Relaxed point defects in La2ZnSi (P21/m)

Each is one defect in a periodic cell, named by the atoms that it adds and removes. Nearby atoms may have rearranged, and its site needn't be the most stable one. Unless it was free, the lattice is the bulk crystal's, which may come from another functional.

One Zn vacancy (La24Si12Zn11, net moment 4.2 μB), relaxed in r2SCAN:
47
Lattice="6.1691 -8.3596 0.0031 2.9153 8.3596 -8.3287 12.3383 8.3596 0.0061" pbc="T T T"
La 10.661 7.283 -7.88
La 10.672 11.532 -7.861
La 10.617 3.108 -7.793
La 4.467 7.305 -7.788
La 16.825 7.357 -7.777
La 16.832 11.482 -7.784
Zn 13.512 3.134 -6.451
Zn 13.549 7.322 -6.497
Zn 13.545 11.478 -6.479
Zn 7.401 3.125 -6.402
Zn 7.349 7.31 -6.433
Zn 19.733 7.332 -6.399
Si 12.17 9.395 -5.979
Si 12.16 1.044 -5.899
Si 12.18 5.233 -5.933
Si 18.358 5.229 -5.88
Si 6.067 1.05 -5.814
Si 6.037 5.209 -5.849
La 9.146 9.42 -4.864
La 2.994 5.188 -4.837
La 15.311 5.216 -4.843
La 9.16 5.264 -4.833
La 15.334 9.386 -4.821
La 9.163 1.044 -4.658
La 12.262 -1.008 -3.462
La 12.268 3.13 -3.477
La 18.425 3.1 -3.506
La 12.267 7.325 -3.517
La 6.126 -1.07 -3.446
La 6.143 3.138 -3.433
Si 9.254 -1.175 -2.425
Si 3.033 3.103 -2.435
Si 15.386 3.144 -2.419
Si 9.271 3.27 -2.419
Si 15.376 7.29 -2.432
Si 9.22 7.358 -2.417
Zn 7.852 -3.202 -1.878
Zn 1.677 1.022 -1.88
Zn 14.059 1.066 -1.853
Zn 14.032 5.224 -1.863
Zn 7.878 5.292 -1.854
La 10.688 1.053 -0.633
La 10.783 -3.186 -0.529
La 4.59 -3.137 -0.505
La 4.509 1.028 -0.507
La 16.945 1.052 -0.491
La 10.783 5.278 -0.503

One interstitial H atom (HLa16Si8Zn8, net moment 1 μB), relaxed in r2SCAN with the lattice free:
33
Lattice="3.2545 0 8.3241 6.1745 8.3717 0.0011 0 16.7434 0" pbc="T T T"
La 1.539 3.102 0.514
La 1.541 7.366 0.542
La 1.541 11.401 0.542
La 1.539 15.665 0.514
H 6.472 17.755 1.024
Zn 4.451 7.283 1.879
Zn 4.451 11.484 1.879
Zn 4.402 15.639 1.892
Zn 4.402 19.871 1.892
Si 3.079 5.214 2.437
Si 3.079 13.553 2.437
Si 3.085 17.755 2.429
Si 3.152 9.383 2.459
La 6.219 17.755 3.447
La 6.229 9.383 3.483
La 6.214 13.576 3.492
La 6.214 21.934 3.492
La 3.165 3.105 4.845
La 3.166 7.292 4.848
La 3.166 11.475 4.848
La 3.165 15.662 4.845
Si 6.292 7.282 5.891
Si 6.292 11.485 5.891
Si 6.282 15.665 5.9
Si 6.282 19.845 5.9
Zn 4.968 9.383 6.421
Zn 4.93 17.755 6.437
Zn 4.932 5.203 6.45
Zn 4.932 13.563 6.45
La 7.841 9.383 7.805
La 7.835 13.564 7.806
La 7.853 17.755 7.82
La 7.835 21.946 7.806

One La vacancy (La23Si12Zn12, net moment 1.6 μB), relaxed in r2SCAN:
47
Lattice="6.1691 -8.3596 0.0031 2.9153 8.3596 -8.3287 12.3383 8.3596 0.0061" pbc="T T T"
La 10.803 7.385 -7.856
La 10.778 11.424 -7.859
La 10.639 3.139 -7.802
La 4.474 7.322 -7.814
La 16.759 7.332 -7.821
La 16.791 11.495 -7.81
Zn 7.344 3.158 -6.46
Zn 19.666 7.311 -6.471
Zn 13.542 3.134 -6.446
Zn 7.361 7.325 -6.446
Zn 13.594 7.329 -6.381
Zn 13.595 11.452 -6.406
Si 5.995 1.053 -5.941
Si 12.195 1.056 -5.888
Si 6.026 5.242 -5.883
Si 12.212 5.205 -5.88
Si 18.343 5.23 -5.943
Si 12.208 9.397 -5.771
La 9.13 1.041 -4.918
La 2.987 5.22 -4.877
La 9.154 5.259 -4.872
La 9.138 9.412 -4.883
La 15.325 5.209 -4.847
La 15.315 9.397 -4.798
La 6.12 -1.023 -3.503
La 6.11 3.116 -3.489
La 18.418 3.13 -3.479
La 12.245 7.31 -3.467
La 12.226 -0.962 -3.446
La 12.234 3.082 -3.448
Si 9.185 -1.125 -2.512
Si 9.165 3.243 -2.514
Si 3.032 3.131 -2.414
Si 15.411 3.187 -2.426
Si 9.215 7.283 -2.435
Si 15.37 7.298 -2.402
Zn 8.048 1.049 -1.983
Zn 7.844 -3.144 -1.878
Zn 1.706 1.041 -1.861
Zn 14.194 1.063 -1.921
Zn 14.017 5.216 -1.859
Zn 7.8 5.254 -1.875
La 10.755 -3.227 -0.528
La 4.611 -3.109 -0.515
La 16.946 1.039 -0.485
La 4.615 1.056 -0.504
La 10.742 5.301 -0.541

One Si vacancy (La24Si11Zn12, net moment 3.9 μB), relaxed in r2SCAN:
47
Lattice="6.1691 -8.3596 0.0031 2.9153 8.3596 -8.3287 12.3383 8.3596 0.0061" pbc="T T T"
La 10.655 3.219 -7.833
La 4.499 7.25 -7.834
La 10.636 7.325 -7.795
La 16.816 7.313 -7.802
La 10.644 11.487 -7.795
La 16.817 11.487 -7.805
Zn 7.39 3.123 -6.455
Zn 13.565 3.188 -6.466
Zn 7.406 7.252 -6.47
Zn 13.555 7.333 -6.454
Zn 13.554 11.496 -6.457
Zn 19.727 7.318 -6.445
Si 6.037 1.041 -5.89
Si 6.043 5.197 -5.902
Si 18.371 5.23 -5.899
Si 12.212 5.254 -5.898
Si 12.197 9.415 -5.877
La 9.146 1.051 -4.818
La 9.175 5.177 -4.815
La 15.324 5.242 -4.81
La 2.999 5.253 -4.843
La 9.178 9.397 -4.837
La 15.32 9.408 -4.818
La 12.289 -1.09 -3.477
La 6.097 -1.037 -3.487
La 6.091 3.138 -3.481
La 12.282 3.161 -3.485
La 18.44 3.152 -3.481
La 12.257 7.311 -3.478
Si 9.215 -1.032 -2.427
Si 3.045 3.143 -2.431
Si 9.213 3.132 -2.417
Si 15.391 3.127 -2.432
Si 9.22 7.308 -2.427
Si 15.384 7.317 -2.42
Zn 7.865 -3.115 -1.876
Zn 7.849 1.048 -1.868
Zn 14.03 1.039 -1.91
Zn 7.858 5.221 -1.865
Zn 14.021 5.214 -1.872
Zn 1.699 1.052 -1.834
La 4.578 -3.156 -0.549
La 10.75 -3.109 -0.543
La 10.775 1.045 -0.545
La 16.956 1.042 -0.517
La 4.598 1.051 -0.517
La 10.768 5.226 -0.52
